Relaxed structures: Pm-3m ScAl3(100) on Im-3m W(100)

5 cells of ScAl3(100) on 8 of W(100), with [02-1] along [01-1]; the film is strained by −2.1% and −2.1% in the plane and +1.4% along its normal. The learned potential PET-MAD placed the film on the substrate, for up to three pairs of terminations. DFT then relaxed up to 6 Å on each side of the interface, with the rest of the substrate held and the rest of the film rigid, and the same atoms of each slab alone.

The interface (45 Al, 15 Sc and 64 W atoms), relaxed in r2SCAN+rVV10:
124
Lattice="6.3177 6.3177 0 -6.3177 6.3177 0 0 0 38.4" pbc="T T F"
W -1.573 1.579 7.539
W -4.732 4.738 7.539
W -1.573 4.738 7.539
W 1.586 4.738 7.539
W -4.732 7.897 7.539
W -1.573 7.897 7.539
W 1.586 7.897 7.539
W -1.573 11.055 7.539
W -3.156 3.159 8.934
W 0.002 3.159 8.934
W -6.315 6.318 8.934
W -3.156 6.318 8.934
W 0.002 6.318 8.934
W 3.161 6.318 8.934
W -3.156 9.477 8.934
W 0.002 9.477 8.934
W -1.579 1.579 10.584
W 1.58 1.579 10.584
W -4.738 4.738 10.584
W -1.579 4.738 10.584
W 1.58 4.738 10.584
W 4.739 4.738 10.584
W -1.579 7.897 10.584
W 1.58 7.897 10.584
W 0 0 12.128
W -3.159 3.159 12.128
W 0 3.159 12.128
W 3.159 3.159 12.128
W -3.159 6.318 12.128
W 0 6.318 12.128
W 3.159 6.318 12.128
W 0 9.476 12.128
W -1.578 1.578 13.74
W 1.579 1.579 13.74
W -4.738 4.738 13.743
W -1.581 4.736 13.733
W 1.58 4.738 13.735
W 4.739 4.739 13.741
W -1.582 7.898 13.734
W 1.579 7.898 13.735
W 0.002 3.152 15.279
W 3.158 3.16 15.288
W -6.312 6.317 15.288
W -3.162 6.315 15.283
W -0.001 6.318 15.26
W 3.163 6.319 15.281
W -0.004 9.484 15.287
W 3.16 9.472 15.291
W -1.59 4.713 16.88
W 1.586 4.739 16.896
W 4.747 4.745 16.921
W -4.726 7.886 16.914
W -1.594 7.916 16.881
W 1.58 7.912 16.894
W 4.73 7.889 16.913
W 1.583 11.043 16.924
W -0.061 6.369 18.293
W -0.004 3.136 18.381
W 3.156 3.173 18.444
W -6.284 6.339 18.411
W -3.095 6.257 18.411
W 3.166 6.339 18.4
W -0.019 9.477 18.431
W 3.132 9.443 18.471
Al 1.389 5.037 19.824
Al -1.514 4.704 19.93
Al 1.426 7.844 19.946
Al -4.732 4.741 20.047
Al -4.483 7.601 20.017
Al 4.69 7.861 20.041
Al -1.363 11.226 20.009
Al -1.578 7.847 20.056
Al 0.37 3.061 20.953
Al 3.015 3.634 20.99
Sc -2.522 5.98 22.432
Sc 0.019 0.808 22.529
Al 0.097 7.217 22.489
Sc 2.651 8.44 22.502
Al 3.83 5.847 22.558
Sc -1.196 9.657 22.638
Al -1.277 3.469 22.801
Al 1.334 10.941 22.81
Sc 1.268 4.712 22.866
Al -3.828 8.411 22.883
Al -3.128 4.046 24.693
Al -0.638 5.341 24.718
Al -4.401 6.514 24.707
Al 1.95 6.601 24.707
Al -1.845 7.808 24.7
Al 4.464 7.8 24.682
Al 0.697 9.055 24.671
Al -0.59 11.592 24.686
Al 0.631 2.742 24.757
Al 3.226 4.04 24.756
Sc 0.04 0.871 26.795
Al -1.221 3.398 26.784
Sc 1.303 4.661 26.795
Sc -2.487 5.925 26.795
Al 3.833 5.925 26.784
Al 0.043 7.188 26.784
Al -3.748 8.452 26.784
Sc 2.567 8.452 26.795
Sc -1.224 9.715 26.795
Al 1.306 10.979 26.784
Al 0.677 2.768 28.88
Al -3.114 4.031 28.88
Al 3.202 4.03 28.88
Al -0.589 5.294 28.88
Al -4.379 6.558 28.88
Al 1.941 6.558 28.88
Al -1.85 7.822 28.88
Al 4.465 7.821 28.88
Al 0.675 9.085 28.88
Al -0.586 11.612 28.88
Sc 0.038 0.874 30.918
Al -1.224 3.403 30.926
Sc 1.302 4.665 30.918
Sc -2.489 5.928 30.918
Al 3.83 5.93 30.926
Al 0.04 7.193 30.926
Al -3.751 8.457 30.926
Sc 2.565 8.456 30.918
Sc -1.225 9.719 30.918
Al 1.303 10.984 30.926

The strained slab of Pm-3m ScAl3(100) alone (45 Al and 15 Sc atoms), relaxed in r2SCAN+rVV10:
60
Lattice="6.3177 6.3177 0 -6.3177 6.3177 0 0 0 24" pbc="T T F"
Al 0.669 2.756 6.803
Al -3.122 4.02 6.803
Al 3.196 4.02 6.802
Al -0.595 5.284 6.802
Al -4.386 6.547 6.802
Al 1.932 6.547 6.803
Al -1.858 7.81 6.803
Al 4.459 7.811 6.802
Al 0.669 9.074 6.802
Al -0.595 11.601 6.803
Al -1.226 3.388 8.879
Al 3.828 5.915 8.879
Al 0.037 7.178 8.879
Al -3.754 8.442 8.879
Al 1.301 10.969 8.879
Sc 0.037 0.861 8.962
Sc 1.301 4.651 8.962
Sc -2.49 5.915 8.962
Sc 2.564 8.442 8.962
Sc -1.226 9.705 8.962
Al 0.669 2.756 10.999
Al -3.121 4.019 10.999
Al 3.196 4.019 10.999
Al -0.594 5.283 10.999
Al -4.385 6.546 10.999
Al 1.933 6.546 10.999
Al -1.858 7.81 10.999
Al 4.46 7.81 10.999
Al 0.669 9.073 10.999
Al -0.594 11.6 10.999
Sc 0.038 0.86 13.064
Al -1.223 3.387 13.052
Sc 1.301 4.65 13.064
Sc -2.49 5.914 13.064
Al 3.831 5.914 13.052
Al 0.041 7.178 13.052
Al -3.75 8.441 13.052
Sc 2.565 8.441 13.064
Sc -1.226 9.705 13.064
Al 1.304 10.968 13.052
Al 0.675 2.757 15.149
Al -3.115 4.02 15.149
Al 3.2 4.02 15.149
Al -0.591 5.283 15.149
Al -4.381 6.547 15.149
Al 1.939 6.547 15.149
Al -1.852 7.811 15.149
Al 4.463 7.81 15.149
Al 0.673 9.074 15.149
Al -0.588 11.601 15.149
Sc 0.036 0.863 17.187
Al -1.226 3.392 17.194
Sc 1.3 4.654 17.187
Sc -2.491 5.918 17.187
Al 3.828 5.919 17.194
Al 0.038 7.183 17.194
Al -3.753 8.446 17.194
Sc 2.563 8.445 17.187
Sc -1.227 9.708 17.187
Al 1.301 10.973 17.194

The interface (45 Al, 15 Sc and 64 W atoms), relaxed in r2SCAN+rVV10:
124
Lattice="6.3177 6.3177 0 -6.3177 6.3177 0 0 0 38.4" pbc="T T F"
W -1.573 1.579 7.409
W -4.732 4.738 7.409
W -1.573 4.738 7.409
W 1.586 4.738 7.409
W -4.732 7.897 7.409
W -1.573 7.897 7.409
W 1.586 7.897 7.409
W -1.573 11.055 7.409
W -3.156 3.159 8.804
W 0.002 3.159 8.804
W -6.315 6.318 8.804
W -3.156 6.318 8.804
W 0.002 6.318 8.804
W 3.161 6.318 8.804
W -3.156 9.477 8.804
W 0.002 9.477 8.804
W -1.579 1.579 10.455
W 1.58 1.579 10.455
W -4.738 4.738 10.455
W -1.579 4.738 10.455
W 1.58 4.738 10.455
W 4.739 4.738 10.455
W -1.579 7.897 10.455
W 1.58 7.897 10.455
W 0 0 11.999
W -3.159 3.159 11.999
W 0 3.159 11.999
W 3.159 3.159 11.999
W -3.159 6.318 11.999
W 0 6.318 11.999
W 3.159 6.318 11.999
W 0 9.476 11.999
W -1.58 1.58 13.602
W 1.581 1.588 13.598
W -4.739 4.739 13.59
W -1.588 4.74 13.598
W 1.579 4.739 13.59
W -1.58 7.898 13.607
W 1.577 7.89 13.598
W -1.572 11.055 13.598
W 0.017 0.026 15.159
W -0.025 3.179 15.158
W -3.166 6.339 15.155
W -0.02 6.313 15.155
W 3.182 6.301 15.159
W -3.14 9.484 15.155
W 0.005 9.459 15.155
W 3.139 9.454 15.159
W -4.739 4.741 16.715
W 1.579 4.74 16.715
W -1.581 1.582 16.784
W 1.586 1.656 16.753
W -1.656 4.748 16.753
W 1.571 7.823 16.754
W -1.506 11.051 16.754
W -1.581 7.9 16.864
W 3.102 3.306 18.298
W -0.219 3.397 18.295
W 3.374 6.083 18.298
W 0.052 6.176 18.297
W -3.304 6.265 18.298
W -6.082 6.537 18.297
W 2.921 9.262 18.297
W 0.143 9.533 18.298
Al -1.582 1.585 19.829
Sc -1.584 7.905 20.312
Sc 1.035 2.7 20.558
Sc -2.696 4.208 20.556
Sc 2.11 6.798 20.552
Sc -0.476 11.6 20.556
Al 3.369 4.183 20.769
Al -0.224 5.311 20.77
Al -4.181 6.543 20.768
Al 1.009 9.269 20.772
Al 0.272 0.918 22.685
Al -0.916 3.448 22.686
Al -4.745 4.749 22.715
Al 1.573 4.749 22.715
Al -2.163 6.015 22.697
Al 4.06 6.048 22.685
Al 0.305 7.331 22.698
Al -3.478 8.482 22.697
Al 2.872 8.577 22.686
Al -1.011 9.798 22.698
Al -1.587 1.59 24.797
Sc 0.932 2.84 24.799
Sc -2.837 4.109 24.799
Al 3.462 4.117 24.772
Al -0.318 5.381 24.772
Al -4.114 6.639 24.773
Sc 2.212 6.657 24.799
Sc -1.587 7.907 24.805
Al 0.94 9.176 24.772
Sc -0.336 11.706 24.799
Al 0.308 0.958 26.854
Al -0.955 3.485 26.853
Al -4.745 4.748 26.853
Al 1.572 4.749 26.854
Al -2.219 6.013 26.854
Al 4.099 6.012 26.853
Al 0.309 7.275 26.853
Al -3.482 8.539 26.853
Al 2.835 8.54 26.854
Al -0.955 9.803 26.854
Sc 0.937 2.853 28.9
Sc -2.854 4.117 28.9
Sc 2.2 6.644 28.9
Sc -1.59 7.908 28.9
Sc -0.327 11.698 28.9
Al -1.589 1.591 28.963
Al 3.466 4.118 28.963
Al -0.325 5.381 28.963
Al -4.116 6.645 28.963
Al 0.939 9.172 28.963
Al 0.306 0.959 31.041
Al -0.959 3.488 31.042
Al 1.569 4.75 31.041
Al -4.75 4.751 31.042
Al -2.221 6.013 31.041
Al 4.095 6.015 31.042
Al 0.305 7.278 31.042
Al -3.486 8.542 31.042
Al 2.833 8.54 31.041
Al -0.958 9.804 31.041

The strained slab of Pm-3m ScAl3(100) alone (45 Al and 15 Sc atoms), relaxed in r2SCAN+rVV10:
60
Lattice="6.3177 6.3177 0 -6.3177 6.3177 0 0 0 24" pbc="T T F"
Sc 0.933 2.863 6.752
Sc -2.858 4.126 6.752
Sc 2.196 6.653 6.752
Sc -1.594 7.917 6.752
Sc -0.331 11.708 6.752
Al -1.594 1.599 6.867
Al 3.46 4.126 6.867
Al -0.331 5.39 6.867
Al -4.121 6.653 6.868
Al 0.933 9.18 6.867
Al 0.301 0.967 8.841
Al -0.962 3.494 8.841
Al -4.753 4.758 8.841
Al 1.564 4.758 8.841
Al -2.226 6.022 8.841
Al 4.092 6.021 8.841
Al 0.301 7.285 8.841
Al -3.49 8.549 8.841
Al 2.828 8.549 8.841
Al -0.963 9.812 8.841
Al -1.594 1.599 10.946
Sc 0.933 2.862 10.943
Sc -2.858 4.126 10.943
Al 3.46 4.126 10.946
Al -0.331 5.389 10.946
Al -4.121 6.653 10.946
Sc 2.196 6.653 10.943
Sc -1.594 7.917 10.943
Al 0.933 9.18 10.946
Sc -0.331 11.707 10.943
Al 0.301 0.967 13.006
Al -0.962 3.494 13.005
Al -4.753 4.757 13.005
Al 1.564 4.758 13.006
Al -2.226 6.022 13.006
Al 4.092 6.021 13.005
Al 0.302 7.284 13.005
Al -3.489 8.548 13.005
Al 2.828 8.549 13.006
Al -0.963 9.812 13.006
Al -1.596 1.6 15.116
Sc 0.93 2.862 15.052
Sc -2.861 4.126 15.052
Al 3.458 4.127 15.116
Al -0.332 5.39 15.116
Al -4.123 6.654 15.116
Sc 2.193 6.653 15.052
Sc -1.597 7.917 15.052
Al 0.931 9.181 15.116
Sc -0.334 11.707 15.052
Al 0.299 0.968 17.193
Al -0.966 3.497 17.194
Al -4.757 4.76 17.194
Al 1.562 4.759 17.193
Al -2.228 6.022 17.193
Al 4.088 6.024 17.194
Al 0.297 7.287 17.194
Al 2.826 8.549 17.193
Al -3.493 8.551 17.194
Al -0.965 9.813 17.193
